Relaxed structures from a DFT study of a Si dangling bond (backed by two O and one Si) near the interface of SiO2 on Si(001) (model 2)

They can include metastable forms and reference structures, such as a clean host or a free molecule. Learned potentials proposed many of the starting structures, and made any amorphous part.

A reaction's end (H8O85Si167), relaxed in HSE06:
260
Lattice="12.1738 0 0 0 12.1738 0 0.0833 -0.0539 29.9199" pbc="T T T"
H 12.102 8.159 0.077
Si 9.052 6.937 0.237
Si 7.03 10.738 0.556
Si 4.111 5.248 0.689
O 7.838 7.917 0.697
Si 0.934 0.398 0.844
O 8.603 5.564 0.96
Si 10.057 3.003 1.117
O 3.898 6.797 1.093
Si 11.149 7.743 1.117
H 3.526 1.22 1.18
Si 0.016 4.092 1.242
O 2.048 11.422 1.174
Si 4.914 1.747 1.252
Si 10.914 11.632 1.29
O 2.992 9.094 1.909
Si 7.315 8.838 1.965
Si 6.157 0.042 2.232
Si 1.134 2.332 2.311
Si 8.74 4.583 2.262
Si 4.747 3.753 2.386
Si 3.55 7.649 2.438
Si 9.928 1.143 2.505
Si 12.051 6.061 2.487
Si 10.996 9.643 2.49
Si 2.519 10.557 2.476
Si 5.594 8.002 3.531
Si 6.744 4.264 3.556
Si 9.034 9.182 3.64
Si 4.362 11.489 3.63
Si 7.936 0.653 3.653
Si 2.962 2.999 3.689
Si 1.799 6.67 3.717
Si 10.277 5.452 3.845
Si 0.642 10.213 3.845
Si 11.655 1.808 3.89
Si 6.138 6.121 4.91
Si 3.687 1.158 4.983
Si 7.316 2.47 5.005
Si 4.947 9.712 5.036
Si 8.499 10.988 5.033
Si 2.398 4.831 5.06
Si 9.643 7.346 5.06
Si 0.057 12.1 5.139
Si 10.981 3.648 5.174
Si 1.23 8.421 5.183
Si 4.299 5.473 6.315
Si 1.905 0.556 6.423
Si 5.494 1.822 6.359
Si 9.121 3.024 6.436
Si 7.863 6.696 6.417
Si 11.508 7.88 6.443
Si 3.111 9.087 6.415
Si 6.713 10.355 6.418
Si 10.345 11.531 6.411
Si 0.627 4.264 6.496
Si 6.105 0.007 7.746
Si 4.893 3.653 7.72
Si 9.75 1.183 7.767
Si 1.264 2.391 7.775
Si 8.511 4.864 7.77
Si 12.152 6.083 7.825
Si 3.69 7.264 7.751
Si 7.288 8.524 7.775
Si 10.948 9.722 7.787
Si 2.493 10.914 7.78
Si 7.931 0.576 9.114
Si 11.599 1.765 9.116
Si 3.081 3.031 9.118
Si 6.7 4.239 9.127
Si 1.844 6.708 9.123
Si 5.475 7.91 9.135
Si 9.119 9.114 9.126
Si 0.633 10.325 9.117
Si 4.303 11.565 9.124
Si 10.328 5.453 9.158
Si 3.682 1.197 10.492
Si 7.3 2.38 10.466
Si 10.955 3.584 10.454
Si 2.457 4.869 10.454
Si 6.117 6.092 10.471
Si 9.738 7.313 10.487
Si 1.24 8.529 10.507
Si 4.883 9.75 10.49
Si 8.537 10.939 10.49
Si 0.037 12.124 10.511
Si 9.132 2.948 11.805
Si 0.612 4.234 11.771
Si 4.294 5.476 11.807
Si 7.923 6.73 11.847
Si 11.557 7.932 11.847
Si 6.707 10.363 11.84
Si 1.878 0.554 11.873
Si 5.498 1.78 11.867
Si 3.06 9.179 11.864
Si 10.376 11.497 11.863
Si 1.26 2.431 13.125
Si 8.523 4.82 13.069
Si 12.133 6.052 13.104
Si 3.717 7.329 13.13
Si 9.723 1.125 13.205
Si 4.917 3.651 13.163
Si 7.363 8.6 13.217
Si 10.99 9.717 13.312
Si 2.457 10.935 13.348
Si 6.045 12.115 13.266
Si 1.822 6.707 14.33
Si 11.611 1.787 14.437
Si 10.288 5.415 14.447
Si 3.093 3.023 14.479
Si 6.765 4.266 14.495
Si 5.534 7.962 14.518
Si 7.885 0.506 14.593
Si 9.147 9.166 14.696
Si 0.614 10.345 14.742
Si 4.292 11.479 14.766
Si 2.552 4.965 15.666
Si 7.419 2.45 15.816
Si 10.984 3.592 15.765
Si 6.381 6.193 15.787
Si 9.424 7.107 15.846
Si 3.678 1.275 15.945
Si 1.177 8.323 15.892
Si 12.164 0.14 16.001
Si 4.893 9.55 16.162
Si 8.497 10.977 16.16
O 7.892 6.647 16.407
Si 0.619 4.482 16.936
Si 4.248 6.007 16.986
Si 11.525 7.29 17.073
Si 10.114 0.272 17.224
Si 5.586 1.993 17.151
Si 9.357 2.601 17.167
Si 3.184 8.169 17.239
Si 1.802 0.918 17.326
O 12.132 5.855 17.572
Si 6.796 9.964 17.615
O 6.106 0.83 18.146
O 5.329 3.311 18.065
H 2.158 11.968 18.224
O 11.439 8.156 18.437
Si 1.472 3.003 18.498
O 9.128 3.374 18.622
Si 4.287 4.389 18.67
O 2.815 8.38 18.831
O 2.905 3.607 19.001
Si 6.017 11.666 19.032
H 4.953 9.146 19.131
O 9.927 10.149 19.161
O 8.965 7.764 19.281
Si 7.41 8.299 19.34
Si 10.481 11.651 19.383
O 6.398 7.011 19.464
Si 10.325 8.631 19.48
O 4.495 11.572 19.602
O 0.52 2.921 19.805
H 5.207 9.206 19.825
O 12.043 11.696 19.857
O 4.885 4.926 20.072
Si 8.918 3.242 20.226
O 7 11.804 20.301
Si 2.926 8.296 20.445
O 7.915 2.025 20.526
O 9.621 0.075 20.615
Si 5.428 6.347 20.602
O 2.29 0.069 20.816
O 7.271 9.114 20.758
O 10.339 2.937 20.921
O 4.136 7.295 20.903
O 11.034 8.623 20.919
Si 3.617 11.313 20.93
Si 8.119 0.507 21.036
O 8.261 4.527 20.97
O 1.492 7.842 21.03
O 3.201 9.763 21.043
Si 11.909 2.765 21.196
Si 0.719 12.116 21.18
H 7.423 8.626 21.57
Si 12.214 7.883 21.738
O 0.124 1.314 21.782
O 11.696 6.361 21.84
O 6.32 5.999 21.924
O 4.492 11.653 22.235
O 0.142 3.849 22.304
Si 7.354 4.793 22.3
O 0.626 10.98 22.296
H 7.982 0.383 22.488
O 6.604 3.423 22.75
Si 12.008 5.271 22.974
O 0.089 8.633 23.181
O 8.259 5.233 23.576
Si 12.213 10.207 23.566
O 4.992 1.542 23.694
O 1.142 5.782 23.746
Si 4.594 -0.015 23.756
O 10.706 10.747 23.815
O 10.816 5.268 24.045
Si 6.104 2.633 24.075
O 3.156 11.932 24.459
Si 9.414 4.787 24.63
O 5.713 11.368 24.597
O 7.308 1.861 24.849
O 9.518 3.176 24.759
O 8.203 10.615 24.785
O 0.974 10.493 24.861
O 5.433 3.721 25.049
O 3.224 5.244 25.044
O 5.614 6.333 24.969
O 6.327 8.857 24.964
Si 9.715 11.092 25.043
O 9.633 0.532 25.24
Si 1.64 5.408 25.218
Si 6.718 10.376 25.351
Si 8.809 1.911 25.462
Si 4.733 5.084 25.501
Si 2.381 10.985 25.503
O 0.975 3.98 25.643
Si 6.035 7.584 25.898
O 3.301 9.716 25.902
O 9.178 5.47 26.082
O 1.253 6.623 26.218
O 10.299 10.187 26.246
O 2.904 2.445 26.575
Si 1.377 2.911 26.798
O 7.353 7.235 26.761
O 0.442 1.565 26.86
O 4.828 7.895 26.922
O 2.124 11.755 26.895
O 8.755 2.209 27.046
O 6.647 10.539 26.978
O 4.741 5.131 27.116
H 3.617 2.626 27.192
Si 8.262 6.016 27.299
Si 3.718 8.992 27.295
O 12.009 8.51 27.52
Si 1.077 7.434 27.608
Si 11.117 9.879 27.592
Si 0.89 0.231 27.697
O 7.301 4.796 27.778
O 2.414 8.295 27.939
O 11.992 11.213 27.873
O 5.423 2.899 28.105
O 1.163 3.697 28.176
Si 5.767 4.488 28.165
O 5.489 0.276 28.295
O 4.421 10.029 28.333
Si 5.828 10.853 28.369
O 9.287 0.153 28.538
O 9.132 6.578 28.549
Si 8.864 1.713 28.563
O 0.91 6.282 28.752
O 9.999 9.789 28.782
Si 5.85 1.655 29.066
O 1.268 0.726 29.193
O 7.442 1.798 29.317
Si 1.304 4.796 29.326
O 9.852 2.65 29.43
O 5.476 5.113 29.615
Si 9.394 11.09 29.615
O 2.864 4.743 29.804
